Relaxed surfaces of Ca2Al3O7 (Fmm2)

Miller indices refer to the conventional cell with roughly a = 12.7 Å, b = 12.5 Å, c = 8.9 Å. A slab's termination, or an adsorbate's site, needn't be the most stable one. Unless it was free, the lattice is the bulk crystal's, which may come from another functional.

A (210) slab (24 Al, 16 Ca and 56 O atoms), relaxed in r2SCAN with the first 36 atoms held:
96
Lattice="8.8822 0 0 -4.4411 14.0484 0 0 0 26.2823" pbc="T T F"
O -0.683 9.72 11.126
Ca -1.423 4.753 11.186
Ca -2.943 9.573 11.2
O 3.239 2.948 11.447
O 5.238 4.939 11.554
Al 2.27 1.513 11.725
Al 6.711 1.513 11.725
O 0.797 12.136 11.895
O 3.239 0.078 12.002
Ca 1.498 7.502 12.25
O 3.758 7.355 12.324
Ca 3.018 12.323 12.263
Al 0.062 10.631 12.423
Al 4.503 3.624 12.456
O 0.383 5.405 12.474
O 7.68 0.441 12.718
O 5.779 2.491 12.845
O 1.338 9.648 13.107
O 1.338 1.839 13.175
O 5.779 8.996 13.437
O -1.202 11.046 13.564
O 0.383 6.082 13.809
Al 4.503 7.863 13.826
Al 0.062 0.856 13.859
Ca 1.498 3.985 14.033
O 3.758 4.132 13.958
Ca -1.423 13.213 14.019
O 3.239 11.408 14.28
O -3.644 13.399 14.387
Al -2.171 9.973 14.558
Al 2.27 9.973 14.558
O 5.238 6.548 14.728
O 3.239 8.539 14.835
Ca 5.939 1.914 15.082
Ca -1.423 6.734 15.096
O 8.199 1.767 15.157
O 1.455 6.143 7.737
O 1.765 12.688 7.784
Ca 3.062 10.56 8.181
O 4.716 2.487 8.331
O 3.309 8.463 8.265
Ca 6.263 0.824 8.385
Al 0.275 5.172 8.392
O 8.462 0.771 8.533
O -1.312 8.637 8.617
Al 0.479 12.005 8.607
O 0.71 3.62 8.921
Al 2.354 7.161 8.862
O 0.906 10.389 8.873
O -1.282 5.658 8.964
Al -2.015 7.208 9.096
Ca 3.137 3.681 9.311
Ca -3.228 13.318 9.377
Al 0.064 2.084 9.545
O -0.724 12.867 9.474
Al 0.031 9.105 9.633
O 4.849 11.098 9.584
O 3.287 5.98 9.822
O 1.098 7.767 10.023
O 1.447 1.293 10.254
O 5.83 7.355 10.427
O 5.811 0.465 10.639
O 7.702 2.582 10.717
O 4.82 11.745 10.922
Al 4.463 6.407 11.025
Al 0.034 13.457 11.001
Al 4.463 5.08 15.257
Al 4.475 12.078 15.281
O 0.379 13.791 15.36
O -1.18 8.905 15.566
O -3.072 11.022 15.644
O 5.83 4.132 15.855
O 1.447 10.194 16.028
O 1.098 3.719 16.259
O 3.287 5.507 16.46
Al 0.031 2.382 16.649
O 4.849 0.389 16.698
Al 0.064 9.403 16.738
O 3.717 12.668 16.809
Ca 1.213 12.217 16.905
Ca 3.137 7.806 16.971
Al 6.867 4.279 17.186
O -1.282 5.828 17.319
O 0.906 1.098 17.41
Al 2.354 4.326 17.42
O 0.71 7.867 17.362
O 7.57 2.85 17.665
O -0.42 10.716 17.749
Al -3.962 13.531 17.675
Al 0.275 6.315 17.89
Ca -2.619 10.663 17.897
O 3.309 3.024 18.018
O 4.716 9 17.951
Ca 3.062 0.927 18.101
O 1.455 5.344 18.546
O -2.676 12.847 18.498

A (100) slab (12 Al, 8 Ca and 28 O atoms), relaxed in r2SCAN with the first 18 atoms held:
48
Lattice="7.6796 0 0 -2.5432 7.2463 0 0 0 26.902" pbc="T T F"
O 3.282 1.643 11.033
O 0.464 3.641 11.033
Al 3.869 0.041 11.434
Al -1.243 3.664 11.434
O 5.575 0.018 11.835
O -1.829 5.266 11.835
Ca 1.745 2.462 12.418
O 0.461 0.65 12.831
O 6.196 2.692 12.875
O 0.489 6.738 12.875
Al 6.426 0.965 13.04
Al -1.217 6.383 13.04
O 2.79 3.936 13.862
O 5.81 0.488 14.61
Ca 5.043 3.705 14.61
O -1.464 5.644 14.61
Ca 1.826 5.986 14.61
O 2.79 3.936 15.358
O 0.561 0.791 7.84
O 4.15 1.574 8.288
Ca 6.648 2.451 8.293
O 0.111 4.437 8.288
Ca 0.111 7.084 8.293
O 0.211 0.298 9.123
Al 3.877 2.602 9.65
Al 1.171 4.52 9.65
O 2.887 4.073 9.663
O 5.476 3.226 10.072
O 1.231 6.235 10.072
Ca 4.174 5.888 10.283
Al 6.379 0.959 16.164
Al -1.208 6.337 16.164
O 6.432 2.699 16.32
O 0.417 6.963 16.32
Ca 1.649 2.326 16.519
O 0.325 0.458 16.65
O 5.478 0.122 17.427
O -1.699 5.209 17.427
Al 3.771 0.201 17.8
Al -1.059 3.625 17.8
O 3.21 1.846 18.126
O 0.679 3.64 18.126
Ca 4.561 6.435 18.58
Al 4.049 3.047 18.987
Al 1.535 4.829 18.987
O 5.716 3.024 19.159
O 3.228 4.554 19.224
O 0.961 6.395 19.159

A (111) slab (24 Al, 16 Ca and 56 O atoms), relaxed in r2SCAN with the first 32 atoms held:
96
Lattice="7.7503 0 0 -2.6606 14.4915 0 0 0 27.6086" pbc="T T F"
Al 3.796 2.718 11.631
Al 6.391 4.517 11.624
Al -1.41 9.964 11.631
Al 1.186 11.762 11.624
O 6.918 0.058 13.063
O 1.712 7.304 13.063
O 3.2 3.171 13.213
Ca 1.686 4.924 13.233
O 6.165 5.218 13.215
Ca 5.156 7.201 13.24
O 5.744 10.417 13.213
Ca 4.231 12.17 13.233
O 0.96 12.463 13.215
Ca -0.049 14.446 13.24
O 2.939 6.873 13.804
O -2.267 14.118 13.804
Al 3.847 2.688 14.771
Al 6.428 4.477 14.781
Al -1.359 9.934 14.771
Al 1.223 11.722 14.781
O 3.621 0.959 14.95
O 0.391 4.136 14.917
O 6.165 8.205 14.95
O 2.936 11.382 14.917
O 5.562 2.973 15.008
O 0.356 10.219 15.008
Ca 6.892 1.088 15.214
Ca 1.686 8.334 15.214
O 2.963 3.62 15.964
O 5.836 5.602 15.992
O 5.508 10.866 15.964
O 0.63 12.847 15.992
O 3.095 6.255 8.453
O -2.395 13.495 8.544
O 0.149 14.444 8.528
O 5.685 7.772 8.644
O 0.844 4.352 8.655
O 3.306 11.339 8.658
Al 1.235 0.4 8.837
Al 1.476 5.89 8.875
Al 4.044 7.587 8.935
Al 3.793 12.922 8.958
Ca 4.695 3.809 9.111
O 4.851 1.671 9.228
Ca -0.693 11.939 9.232
O 0.577 7.092 9.693
O 0.646 1.696 9.762
Al 3.995 0.163 9.89
Al -1.168 7.163 10.005
O 3.293 8.738 9.95
Al 1.167 3.373 10.07
Al 3.688 10.457 10.12
O 2.979 13.852 10.074
O 2.865 3.633 10.436
O 5.829 5.621 10.373
O 5.372 10.85 10.442
O 0.563 13.009 10.571
Ca 6.463 1.2 11.018
O 0.179 10.421 11.095
Ca 1.43 8.565 11.249
O 5.439 3.14 11.357
O 3.649 0.983 11.482
O 0.319 4.02 11.468
O -1.348 8.196 11.454
O 2.771 10.978 11.531
Al 1.253 3.515 16.32
Al 3.809 10.822 16.332
Al 6.338 7.24 16.417
Al 1.21 14.443 16.373
O 3.242 9.18 16.567
O 0.644 1.929 16.703
O 5.583 0.054 16.761
O 0.294 7.383 16.899
Ca 4.157 4.894 17.356
Ca -1.023 12.141 17.507
O 2.877 0.391 17.734
O 1.067 4.576 17.672
O 3.622 11.868 17.705
O 2.878 6.68 17.82
O 5.435 7.807 17.824
Al 1.177 6.284 18.008
Al 3.706 8.242 17.996
Al 1.249 0.989 18.086
Al 3.647 13.598 18.081
O -2.394 14.017 18.184
O 4.912 3.267 18.848
O 0.056 10.665 18.834
Ca -0.472 8.513 19.029
O 3.176 9.208 19.345
Ca 2.169 11.219 19.302
O 2.533 13.683 19.446
Ca 4.017 1.143 19.461
O 1.574 2.021 19.478
O 0.352 6.391 19.535
Ca 0.294 3.86 19.593
O 5.852 2.791 19.71

A (011) slab (18 Al, 12 Ca and 42 O atoms), relaxed in r2SCAN with the first 26 atoms held:
72
Lattice="7.6796 0 0 0 12.7033 0 0 0 25.8895" pbc="T T F"
O 3.282 2.775 11.133
O 3.282 9.929 11.133
O 3.647 0 11.511
Ca 6.937 0 11.852
Ca 1.745 4.16 11.952
Ca 1.745 8.543 11.952
Al 3.894 1.57 12.249
O 6.196 4.617 12.182
O 6.196 8.086 12.182
Al 3.894 11.134 12.249
O 5.6 1.735 12.604
O 5.6 10.969 12.604
O 0.464 2.775 13.131
O 0.464 9.929 13.131
Al 6.437 3.176 13.154
Ca 5.043 6.352 13.195
Al 6.437 9.527 13.154
O 2.79 5.603 13.425
O 2.79 7.1 13.425
O 0.699 0 13.601
O 3.029 1.779 13.763
O 3.029 10.924 13.763
Al 1.314 1.57 14.078
Al 1.314 11.134 14.078
O 5.85 3.577 14.756
O 5.85 9.126 14.756
O 0.356 9.406 7.64
O 1.189 6.499 7.8
Ca 6.392 10.526 8.274
Ca 4.273 6.742 8.508
Al 1.144 8.162 8.472
O 3.866 1.748 8.567
O 4.143 11.12 8.636
Ca 6.078 1.504 8.69
Al 1.457 5.283 8.906
O 2.868 8.357 8.856
O 3.08 4.733 9.058
Ca 2.779 0.003 9.394
O 5.433 8.802 9.409
Al 3.873 3.192 9.527
O 5.617 3.508 9.523
Al 3.861 9.651 9.502
O 6.917 12.344 9.542
O 0.335 0.648 9.73
O 5.754 6.269 10.047
O 0.469 4.604 10.106
O 0.48 7.919 10.148
Al 6.417 4.723 10.459
Al 6.443 7.838 10.474
O 6.494 6.37 15.063
Ca 1.511 6.525 15.32
O 5.641 12.504 15.384
Ca 4.579 1.769 15.478
Ca 4.223 10.713 15.688
O 1.02 1.693 15.835
Al 6.542 4.787 15.843
O 1.322 11.029 15.784
Al 6.503 7.985 15.909
O 0.589 4.579 16.143
O 0.518 8.244 16.218
Al 1.499 3.195 16.41
O 5.04 12.666 16.766
O 3.117 3.385 16.893
Ca 7.417 12.277 16.894
Al 1.147 9.731 16.986
O 3.122 6.298 17.099
Al 3.986 4.821 17.221
O 2.884 9.261 17.179
O 5.634 4.64 17.307
O 5.462 7.936 17.28
Al 3.811 7.879 17.369
O 0.126 10.556 18.062

A (131) slab (18 Al, 12 Ca and 42 O atoms), relaxed in r2SCAN with the first 26 atoms held:
72
Lattice="7.7503 0 0 -0.1157 12.5887 0 0 0 25.8878" pbc="T T F"
O 0.63 3.475 11.132
O 0.539 9.034 11.133
O 0.96 6.25 11.531
Ca 4.231 6.23 11.825
Ca 6.769 2.101 11.921
Ca 6.776 10.543 12.027
O 3.547 1.706 12.147
Al 1.186 7.837 12.241
O 3.505 10.806 12.158
Al 1.223 4.68 12.264
O 2.936 4.542 12.603
O 2.901 7.965 12.588
O 6.918 0.1 13.069
O 5.508 3.492 13.114
O 5.481 9.018 13.091
Al 3.768 9.381 13.144
Al 3.796 3.119 13.159
Ca 2.496 12.511 13.171
O 0.278 11.945 13.496
O 5.744 6.241 13.578
O 0.302 8.048 13.74
O 0.356 4.445 13.766
Al 6.34 7.821 14.039
Al 6.391 4.681 14.052
O 3.2 2.721 14.756
O 3.175 9.75 14.755
O 5.463 3.014 7.523
O 6.534 0.173 7.857
Al 6.313 1.856 8.41
Ca 1.533 0.435 8.517
O 0.738 7.975 8.591
O 0.27 2.226 8.734
Ca 4.142 4.14 8.651
Ca 2.748 7.206 8.684
O 1.77 4.982 8.895
Al 6.46 11.469 8.913
O 0.345 10.988 9.128
O 2.823 2.418 9.423
O 4.654 6.377 9.441
Al 1.335 3.376 9.514
Ca 7.578 6.172 9.547
Al 1.068 9.409 9.518
O 2.84 9.528 9.505
O 3.038 12.411 9.98
O 5.538 1.633 10.065
O 5.478 5.333 10.111
O 5.418 10.79 10.065
Al 3.834 1.397 10.431
Al 3.663 10.812 10.385
O 3.77 12.553 15.11
Ca 6.536 0.105 15.348
O 2.941 6.056 15.356
Ca 1.845 8.003 15.455
Ca 1.539 4.282 15.708
O 6.393 4.595 15.761
O 6.023 7.91 15.801
Al 3.863 1.595 15.929
Al 3.813 10.96 15.872
O 5.561 1.841 16.237
O 5.538 10.767 16.203
Al 6.484 9.397 16.418
Ca 4.765 5.854 16.812
O 2.375 6.221 16.753
O 0.353 9.592 16.883
Al 6.206 3.33 16.99
O 0.342 12.49 17.141
O 0.19 2.845 17.191
Al 1.221 11.022 17.228
O 2.788 1.571 17.276
O 2.867 10.823 17.31
Al 1.14 1.481 17.399
O 5.174 4.171 18.041

A (101) slab (18 Al, 12 Ca and 42 O atoms), relaxed in r2SCAN with the first 26 atoms held:
72
Lattice="7.7503 0 0 0 12.5306 0 0 0 25.9389" pbc="T T F"
O 3.2 2.767 11.15
O 3.2 9.763 11.15
Al 6.428 4.684 11.85
Al 6.428 7.846 11.85
O 0.391 4.458 12.139
O 0.391 8.072 12.139
O 5.836 6.265 12.332
O 6.918 0 12.583
Al 3.847 3.133 12.739
Al 3.847 9.398 12.739
Ca 2.612 0 12.788
O 5.562 3.498 12.801
O 5.562 9.033 12.801
O 2.963 4.538 13.303
O 2.963 7.993 13.303
O 0.394 0 13.441
Al 1.251 4.684 13.649
Al 1.251 7.846 13.649
O 3.621 1.727 13.763
O 3.621 10.803 13.763
Ca 6.892 1.972 13.926
Ca 4.225 6.265 13.916
Ca 6.892 10.559 13.926
O 1.002 6.265 14.371
O 0.655 3.498 14.789
O 0.655 9.033 14.789
O 5.2 4.317 7.794
Al 1.063 1.536 8.46
O 2.705 1.636 8.602
O 2.885 10.804 8.563
Al 1.242 11.009 8.606
O 0.135 2.905 8.667
O 0.377 12.484 8.724
Al 6.167 3.415 8.852
O 0.371 9.592 8.97
Ca 4.786 5.929 9.104
O 2.401 6.241 9.149
Al 6.502 9.379 9.425
O 5.459 1.919 9.527
O 5.54 10.739 9.601
Al 3.789 1.662 9.935
Al 3.831 10.947 10.001
O 6.363 4.607 10.142
O 6.077 7.905 10.089
Ca 1.552 4.306 10.208
Ca 6.357 0.18 10.386
Ca 1.885 8.021 10.431
O 2.961 6.076 10.55
O 3.842 0.022 10.735
Al 3.931 1.451 15.492
Al 3.836 10.815 15.532
O 5.661 1.591 15.79
O 5.594 10.773 15.84
O 4.844 6.06 16.018
O 3.238 12.41 15.951
Al 1.418 3.41 16.384
Al 1.257 9.378 16.394
O 3.028 9.499 16.35
O 2.94 2.503 16.472
Ca 7.618 6.25 16.551
O 0.532 10.937 16.816
O 1.822 5.006 17.033
Al 6.651 11.425 17.004
Ca 3.038 7.187 17.112
O 0.373 2.246 17.174
O 0.976 7.952 17.327
Ca 1.59 0.446 17.392
Al 6.414 1.858 17.448
O 5.208 6.356 17.429
Ca 4.152 4.231 17.474
O 6.63 0.194 18.048
O 5.548 2.997 18.329

A (010) slab (12 Al, 8 Ca and 28 O atoms), relaxed in r2SCAN with the first 21 atoms held:
48
Lattice="7.7503 0 0 -2.6606 7.2793 0 0 0 25.9695" pbc="T T F"
Al 6.391 3.599 10.643
Al 1.186 7.238 10.643
O 5.744 5.188 11.008
O 2.901 7.176 11.008
Ca 1.686 2.412 11.803
O 0.391 0.56 11.968
O 6.165 2.575 12.048
O 0.302 6.675 12.048
Al 6.428 0.849 12.194
Al -1.41 6.329 12.194
O 5.836 0.367 13.775
O 2.939 2.897 13.775
Ca 5.156 3.55 13.775
O 1.712 3.755 13.775
O -1.659 5.607 13.775
Ca 1.564 6.062 13.775
Al 6.428 0.849 15.356
Al -1.41 6.329 15.356
O 6.165 2.575 15.503
O 0.302 6.675 15.503
O 0.391 0.56 15.582
O 4.007 1.539 7.529
Ca 6.415 2.504 7.478
O 0.07 4.292 7.529
Ca 0.15 6.885 7.478
O 7.165 0.377 7.954
O -2.105 6.859 7.954
Al 3.761 2.516 8.949
O 2.791 3.992 8.949
Al 1.072 4.396 8.949
O 5.394 3.131 9.303
O 1.089 6.141 9.303
Ca 4.102 5.867 9.421
O 3.194 1.554 10.34
O 0.363 3.534 10.34
Ca 1.657 2.37 15.559
O 5.779 5.187 16.584
O 2.888 7.209 16.584
Al 3.803 0.012 16.919
Al -1.294 3.576 16.919
O 3.205 1.649 17.208
O 0.449 3.576 17.208
Ca 4.301 6.151 17.887
Al 3.927 2.845 18.165
Al 1.324 4.665 18.165
O 5.581 3.059 18.341
O 0.957 6.292 18.341
O 2.998 4.288 18.408

A (113) slab (24 Al, 16 Ca and 56 O atoms), relaxed in r2SCAN with the first 36 atoms held:
96
Lattice="8.9217 0 0 -4.2777 14.099 0 0 0 26.1952" pbc="T T F"
O -0.709 4.003 11.087
Ca 5.907 3.828 11.197
Ca 3.084 13.086 11.193
O -1.147 11.302 11.38
O 0.884 13.261 11.483
Al 2.35 9.824 11.675
Al -2.106 9.868 11.689
O 0.831 6.418 11.889
O -1.145 8.429 11.985
Ca 3.137 6.493 12.082
Ca 1.56 1.909 12.162
O 3.76 1.596 12.291
Al 0.061 4.917 12.373
Al 0.129 11.961 12.384
O 3.301 8.73 12.656
O 1.389 10.801 12.773
O 1.334 3.93 13.065
O -3.056 10.158 13.13
O 4.111 13.48 13.226
O 5.791 3.228 13.379
O -1.211 5.294 13.518
O 0.533 0.378 13.557
Al 4.515 2.099 13.79
Al 4.583 9.151 13.778
O -0.586 12.47 13.897
Ca -1.438 7.454 14.003
Ca -2.893 12.295 14.007
O 3.253 5.67 14.19
O 5.284 7.629 14.293
Al 2.294 4.236 14.499
Al 6.75 4.192 14.485
O 5.23 0.786 14.699
O 3.255 2.797 14.795
Ca 7.537 0.861 14.892
Ca 1.682 10.376 14.972
O 3.882 10.063 15.101
O 1.376 0.409 7.717
O 1.914 6.928 7.927
O -0.173 10.271 8.11
O 3.33 2.666 8.337
Ca 1.873 9.192 8.343
Ca 3.025 4.725 8.368
Al -4.077 13.545 8.392
O 4.12 9.182 8.478
O 0.84 11.268 8.46
O 7.436 2.933 8.636
Al 0.523 6.285 8.596
O 0.78 4.617 8.737
Al 2.294 1.411 8.843
O 5.261 12.004 8.96
O 3.292 14.041 8.969
Al 6.785 1.463 9.073
Ca 5.775 7.771 9.216
Ca -1.158 11.986 9.194
O -0.688 7.145 9.457
Al 4.581 10.47 9.529
Al -0.074 3.369 9.568
O 3.134 0.211 9.869
O 0.99 2.029 9.989
O 5.934 9.635 10.262
O 5.787 1.582 10.433
O 4.014 5.037 10.485
O 1.43 8.793 10.607
O 5.066 6.088 10.713
O 3.368 10.928 10.745
Al 4.401 0.638 10.963
Al 0.089 7.751 10.969
Al 4.509 6.327 15.187
Al 0.152 13.409 15.157
O 7.713 3.122 15.522
O 5.803 5.202 15.599
O 1.51 12.494 15.802
O -0.294 7.861 15.928
O 1.502 4.349 16.015
O -3.341 12.112 16.232
O -1.091 13.825 16.311
O 0.816 8.678 16.516
Al 4.568 10.713 16.582
Ca 2.839 1.838 16.708
Al 0.065 3.581 16.66
O 3.828 6.894 16.767
Ca 1.255 6.426 16.866
O 0.636 1.999 17.246
Al 2.506 12.595 17.159
O 7.53 0.035 17.339
O 5.473 9.437 17.314
Al -1.962 12.607 17.311
Al 5.019 7.837 17.582
O 3.211 11.151 17.597
O -0.331 4.87 17.749
Ca -1.17 9.23 17.705
O -0.95 11.316 17.749
Al 0.207 0.442 17.815
Ca 6.5 5.125 17.756
O 6.297 7.138 18.423
O -2.782 13.698 18.456

A (010) slab (24 Al, 16 Ca and 56 O atoms), relaxed in r2SCAN with the first 36 atoms held:
96
Lattice="7.7503 0 0 -2.4291 14.5586 0 0 0 27.5506" pbc="T T F"
Ca 4.347 4.867 11.803
Ca -0.743 12.147 11.803
O 2.963 0.604 12.048
O 1.076 4.704 12.048
O 3.052 6.719 11.968
O 5.624 7.884 12.048
O 3.736 11.983 12.048
O -2.038 13.999 11.968
Al 1.251 0.95 12.194
Al 1.339 6.431 12.194
Al 3.911 8.23 12.194
Al 3.999 13.71 12.194
Ca 4.225 1.218 13.775
O 1.002 1.672 13.775
O 4.373 3.525 13.775
Ca 0.067 3.729 13.775
O 5.599 4.382 13.775
O 0.746 6.913 13.775
Ca -0.865 8.497 13.775
O 3.662 8.952 13.775
O -0.717 10.804 13.775
Ca 2.727 11.009 13.775
O 0.51 11.662 13.775
O 3.407 14.192 13.775
Al 1.251 0.95 15.356
Al 1.339 6.431 15.356
Al 3.911 8.23 15.356
Al 3.999 13.71 15.356
O 2.963 0.604 15.503
O 1.076 4.704 15.503
O 5.624 7.884 15.503
O 3.736 11.983 15.503
O 3.052 6.719 15.582
O -2.038 13.999 15.582
Ca 4.347 4.867 15.747
Ca -0.743 12.147 15.747
O -1.791 11.192 7.599
Ca 4.018 12.388 7.551
O 1.639 12.705 7.567
Ca -0.569 13.099 7.614
O 5.221 14.421 7.552
Al -1.268 10.203 8.946
O 5.389 13.7 8.873
O 5.601 3.107 9.122
O -1.284 8.444 9.15
Al 1.557 11.883 9.083
O 3.561 1.003 9.217
O 0.479 4.233 9.209
O 0.477 10.514 9.175
O 3.164 11.268 9.276
Al 3.989 2.598 9.407
Al 6.589 4.495 9.381
Ca 7.037 1.059 9.492
Ca 1.579 8.75 9.694
O 5.868 5.757 10.242
O 3.079 3.704 10.308
O 0.86 12.928 10.33
O 5.757 10.827 10.458
Al 1.338 3.694 10.626
Al 6.478 7.441 10.552
Al 1.404 14.542 10.632
Al 4.046 10.888 10.708
O 5.546 0.174 11.038
O 0.667 2.123 11.016
O 0.437 7.374 11.034
O 3.226 9.367 11.093
O 5.546 0.174 16.512
O 0.667 2.123 16.534
O 0.437 7.374 16.517
O 3.226 9.367 16.458
Al 4.046 10.888 16.843
Al 1.338 3.694 16.925
Al 1.404 14.542 16.918
Al 6.478 7.441 16.999
O 5.757 10.827 17.092
O 3.079 3.704 17.242
O 0.86 12.928 17.22
O 5.868 5.757 17.308
Ca 1.579 8.75 17.856
Ca 7.037 1.059 18.059
Al 3.989 2.598 18.144
Al 6.589 4.495 18.17
O 3.561 1.003 18.333
O 0.479 4.233 18.342
O 3.164 11.268 18.275
O 5.601 3.107 18.429
O -1.284 8.444 18.401
O 0.477 10.514 18.375
Al 1.557 11.883 18.468
Al -1.268 10.203 18.604
O 5.389 13.7 18.678
Ca -0.569 13.099 19.937
O -1.791 11.192 19.952
Ca 4.018 12.388 20
O 1.639 12.705 19.984
O 5.221 14.421 19.999
